Relaxed structures: YLuPAsO8

In YLuPAsO8, every As atom was replaced by Sb or Bi. Each began in the structure of YLuPAsO8, and the atoms and the lattice relaxed within its symmetry.

YLuPAsO8 (I-4m2), relaxed in r2SCAN+D3(BJ):
{"group": "I-4m2", "cell": {"a": 6.909, "c": 6.121}, "sites": [["As", "2c", 0, 0.5, 0.25], ["Lu", "2a", 0, 0, 0], ["O", "8i", 0, 0.1735, 0.6588], ["O", "8i", 0, 0.3142, 0.0732], ["P", "2b", 0, 0, 0.5], ["Y", "2d", 0, 0.5, 0.75]]}

YLuPSbO8 (I-4m2), relaxed in PBEsol:
{"group": "I-4m2", "cell": {"a": 7.028, "c": 6.333}, "sites": [["Lu", "2a", 0, 0, 0], ["O", "8i", 0, 0.1719, 0.6555], ["O", "8i", 0, 0.3061, 0.0485], ["P", "2b", 0, 0, 0.5], ["Sb", "2c", 0, 0.5, 0.25], ["Y", "2d", 0, 0.5, 0.75]]}

YLuPBiO8 (I-4m2), relaxed in PBEsol:
{"group": "I-4m2", "cell": {"a": 7.094, "c": 6.447}, "sites": [["Bi", "2c", 0, 0.5, 0.25], ["Lu", "2a", 0, 0, 0], ["O", "8i", 0, 0.1704, 0.6532], ["O", "8i", 0, 0.3024, 0.0337], ["P", "2b", 0, 0, 0.5], ["Y", "2d", 0, 0.5, 0.75]]}

YLuPBiO8 (I-4m2), relaxed in r2SCAN+D3(BJ):
{"group": "I-4m2", "cell": {"a": 7.079, "c": 6.462}, "sites": [["Bi", "2c", 0, 0.5, 0.25], ["Lu", "2a", 0, 0, 0], ["O", "8i", 0, 0.1702, 0.6514], ["O", "8i", 0, 0.3024, 0.0361], ["P", "2b", 0, 0, 0.5], ["Y", "2d", 0, 0.5, 0.75]]}

YLuPSbO8 (I-4m2), held on the lattice of YLuPAsO8, relaxed in r2SCAN:
{"group": "I-4m2", "cell": {"a": 6.932, "c": 6.131}, "sites": [["Lu", "2a", 0, 0, 0], ["O", "8i", 0, 0.1736, 0.6556], ["O", "8i", 0, 0.3036, 0.0498], ["P", "2b", 0, 0, 0.5], ["Sb", "2c", 0, 0.5, 0.25], ["Y", "2d", 0, 0.5, 0.75]]}

YLuPSbO8 (I-4m2), held on the lattice of YLuPAsO8, relaxed in PBEsol:
{"group": "I-4m2", "cell": {"a": 6.926, "c": 6.113}, "sites": [["Lu", "2a", 0, 0, 0], ["O", "8i", 0, 0.1743, 0.6574], ["O", "8i", 0, 0.3033, 0.0475], ["P", "2b", 0, 0, 0.5], ["Sb", "2c", 0, 0.5, 0.25], ["Y", "2d", 0, 0.5, 0.75]]}
